Relaxed structures from a DFT study of interstitial H in amorphous In-Ga-Zn oxide (In:Ga:Zn = 1:3:2)

They can include metastable forms and reference structures, such as a clean host or a free molecule. Learned potentials proposed many of the starting structures, and made any amorphous part.

A periodic cell (Ga36In12O96Zn24), relaxed in r2SCAN:
168
Lattice="12.8947 0 0 0 12.8947 0 0 0 12.8947" pbc="T T T"
O 11.674 0.158 0.032
O 6.145 0.346 0.002
O 9.606 2.912 0.164
Ga 10.608 4.465 0.194
O 11.335 8.257 0.251
O 3.007 7.256 0.475
In 4.773 8.347 0.632
Zn 3.452 3.158 0.728
O 6.389 7.077 0.655
O 4.222 10.338 0.783
O 7.129 3.058 0.893
O 12.137 3.653 0.916
Ga 0.675 4.798 0.876
Zn 2.364 11.118 1.016
O 0.987 9.634 1.177
O 8.973 12.851 1.204
Ga 7.813 11.344 1.319
Ga 6.126 1.541 1.373
In 6.755 5.154 1.413
Ga 10.237 9.536 1.405
O 10.242 5.717 1.486
O 0.321 6.457 1.599
Ga 10.783 12.523 1.588
O 2.203 4.292 1.697
Ga 11.522 7.024 1.695
Zn 1.798 7.8 1.812
O 0.857 1.49 1.903
O 4.521 2.115 2.045
Zn 8.782 2.059 1.962
O 11.358 10.862 2.083
O 8.557 9.833 2.196
O 3.053 12.362 2.327
O 6.474 11.187 2.657
In 12.159 2.516 2.829
O 5.131 4.735 2.795
O 11.001 8.343 2.836
Zn 4.614 11.448 2.791
O 7.193 1.318 2.889
O 4.589 7.9 2.877
Zn 2.446 1.135 2.967
O 11.219 0.552 3.118
O 7.918 5.442 3.097
O 10.013 3.175 3.175
Ga 9.673 5.029 3.157
In 12.781 9.822 3.234
Ga 1.921 4.295 3.503
Ga 4.709 3.101 3.638
Ga 4.465 6.239 3.617
O 1.431 8.473 3.587
O 0.107 4.282 3.703
Ga 7.647 10.26 3.854
O 2.872 2.821 4.043
O 2.687 5.875 4.048
O 0.819 11.548 4.057
O 10.825 5.907 4.284
Ga 12.487 -0.001 4.408
O 8.449 11.889 4.37
Zn 4.458 8.914 4.515
Ga 7.338 0.495 4.552
O 3.971 10.746 4.559
O 0.132 1.697 4.651
Zn 7.173 5.692 4.891
Ga 1.815 7.307 4.928
In 10.466 7.872 4.975
O 8.958 9.431 5.079
O 11.643 9.661 5.089
Ga 2.397 11.491 5.137
O 5.518 2.648 5.173
Zn 9.504 2.926 5.176
Ga 12.249 4.973 5.279
O 5.347 6.173 5.263
O 6.401 9.488 5.277
O 5.816 12.764 5.383
O 2.638 0.381 5.521
In 10.009 11.203 5.534
O 8.293 1.571 5.665
O 0.377 6.557 5.737
O 8.339 7.019 5.745
O 8.252 4.385 5.799
O 3.316 7.945 5.847
O 11.778 12.224 6
In 1.369 2.068 6.248
O 10.844 3.946 6.16
Zn 5.538 11.052 6.211
In 4.459 1.175 6.316
Ga 7.74 8.613 6.305
Zn 7.066 2.961 6.362
O 1.739 10.411 6.525
Zn 12.738 10.381 6.487
O 0.429 4.001 6.612
Zn 9.442 5.599 6.796
Ga 4.328 6.672 6.763
O 10.78 7.117 6.929
O 3.155 2.624 7.062
O 3.074 5.512 7.449
Zn 1.102 5.648 7.408
O 9.663 11.583 7.527
Ga 11.678 3.085 7.607
O 4.103 11.218 7.6
O 12.76 1.545 7.693
Zn 11.091 0.094 7.774
Ga 2.778 10.033 8.028
O 5.536 6.95 8.129
O 8.3 8.973 8.059
O 6.632 11.209 8.082
O 10.207 1.811 8.152
O 6.65 3.488 8.153
O 12.409 9.504 8.2
Ga 3.144 3.917 8.324
Ga 11.854 7.712 8.272
O 5.084 0.912 8.359
Ga 8.345 10.869 8.527
Zn 6.756 5.362 8.594
O 8.674 5.916 8.71
O 0.374 6.68 8.829
O 3.226 8.462 8.864
Ga 5.195 12.037 8.867
O 11.555 4.265 9.001
Ga 6.032 2.207 9.326
Ga 8.912 7.675 9.268
O 1.673 3.604 9.388
Zn 0.246 1.047 9.541
Ga 9.091 1.736 9.548
O 1.82 10.74 9.524
O 11.955 12.263 9.497
Ga 12.88 10.63 9.569
O 7.42 0.905 9.668
O 4.314 3.323 9.673
O 10.688 7.75 9.73
O 2.105 0.654 9.763
Zn 9.932 4.863 9.837
Ga 4.623 7.431 9.772
Zn 1.746 7.577 9.871
O 8.76 11.093 10.309
O 6.017 5.753 10.398
O 3.224 6.326 10.399
Zn 2.735 2.313 10.496
O 8.98 3.322 10.467
In 0.072 4.228 10.511
O 4.494 11.808 10.597
Ga 2.623 12.048 10.628
O 8.17 7.905 10.95
Ga 5.137 4.286 11.045
O 9.636 0.668 11.078
O 6.331 2.88 11.143
O 12.613 2.144 11.174
Zn 11.612 7.194 11.33
O 5.364 8.144 11.328
O 12.287 10.353 11.29
In 10.728 11.731 11.32
O 0.568 7.87 11.402
O 11.149 5.271 11.515
In 7.682 12.748 11.486
Zn 8.329 9.653 11.64
Ga 6.837 6.851 11.729
Ga 7.916 3.451 12.02
O 1.248 5.043 12.047
Zn 10.903 1.813 12.062
Ga 2.896 5.915 12.143
O 2.615 2.062 12.345
O 1.815 12.035 12.278
O 7.841 5.256 12.425
Ga 0.073 9.202 12.541
O 7.08 10.907 12.526
Zn 5.147 11.503 12.463
O 4.261 4.673 12.581
In 0.89 1 12.791
O 9.727 10.478 12.756
